Relaxed structures: Pmmn Cu3Sn(100) on P42/mnm MoO2(101)

1 cell of Cu3Sn(100) on 1 of MoO2(101), with [001] along [010]; the film is strained by +3.3% and +2.7% in the plane and −2.5% along its normal. The learned potential PET-MAD placed the film on the substrate, for up to three pairs of terminations. DFT then relaxed up to 6 Å on each side of the interface, with the rest of the substrate held and the rest of the film rigid, and the same atoms of each slab alone.

The interface (18 Cu, 10 Mo, 20 O and 6 Sn atoms), relaxed in r2SCAN+rVV10:
54
Lattice="4.912 0 0 0 5.6079 0 0 0 38.4" pbc="T T F"
O 1.121 1.42 7.592
O 1.338 4.228 7.593
Mo 2.301 2.648 8.33
Mo 0.161 5.453 8.33
O 3.556 1.129 8.791
O 3.813 3.932 8.789
O 1.081 0.258 9.943
O 1.376 3.062 9.941
Mo 2.52 1.494 10.503
Mo 4.85 4.297 10.5
O 3.924 2.633 11.261
O 3.447 5.438 11.262
O 1.475 1.468 12.29
O 0.985 4.268 12.291
Mo 0 2.611 13.036
Mo 2.456 5.415 13.036
O 3.848 1.032 13.595
O 3.519 3.836 13.594
O 1.405 0.234 14.673
O 1.054 3.038 14.671
Mo 4.884 1.464 15.242
Mo 2.485 4.266 15.242
O 3.971 5.371 15.942
O 3.402 2.577 15.96
O 0.99 1.433 17.036
O 1.48 4.223 17.031
Mo 2.466 2.404 17.817
Mo 4.91 5.214 17.803
O 3.586 0.963 18.218
O 3.81 3.753 18.231
Cu 3.696 1.242 20.224
Cu 3.728 4.001 20.202
Sn 1.31 5.513 20.231
Cu 1.48 2.689 20.304
Cu 2.229 1.254 22.32
Sn 4.659 2.651 22.32
Cu 2.231 4.086 22.298
Cu 4.411 5.455 22.257
Cu 1.597 2.654 24.344
Cu 3.71 1.171 24.366
Cu 3.704 4.145 24.367
Sn 1.26 5.454 24.406
Cu 2.236 1.29 26.45
Sn 4.68 2.65 26.386
Cu 2.236 4.014 26.45
Cu 4.403 5.455 26.468
Cu 3.782 1.321 28.503
Cu 1.437 2.653 28.481
Cu 3.786 3.981 28.502
Sn 1.327 5.456 28.552
Cu 2.261 1.384 30.509
Cu 2.261 3.922 30.507
Cu 4.32 5.458 30.478
Sn 4.695 2.657 30.821

The strained slab of Pmmn Cu3Sn(100) alone (18 Cu and 6 Sn atoms), relaxed in r2SCAN+rVV10:
24
Lattice="4.912 0 0 0 5.6079 0 0 0 24" pbc="T T F"
Sn 1.225 5.425 6.579
Cu 3.67 1.097 6.888
Cu 1.626 2.622 6.923
Cu 3.671 4.146 6.887
Cu 2.15 1.141 8.892
Sn 4.631 2.621 8.851
Cu 2.151 4.103 8.892
Cu 4.497 5.425 8.917
Cu 3.685 1.156 10.948
Cu 1.567 2.621 10.928
Cu 3.686 4.084 10.948
Sn 1.247 5.425 11.035
Cu 2.214 1.259 13.047
Sn 4.658 2.619 12.983
Cu 2.214 3.983 13.047
Cu 4.381 5.424 13.066
Cu 3.76 1.29 15.1
Cu 1.415 2.622 15.078
Cu 3.764 3.95 15.1
Sn 1.304 5.425 15.149
Cu 2.239 1.353 17.107
Cu 2.239 3.891 17.105
Cu 4.298 5.427 17.075
Sn 4.673 2.626 17.419
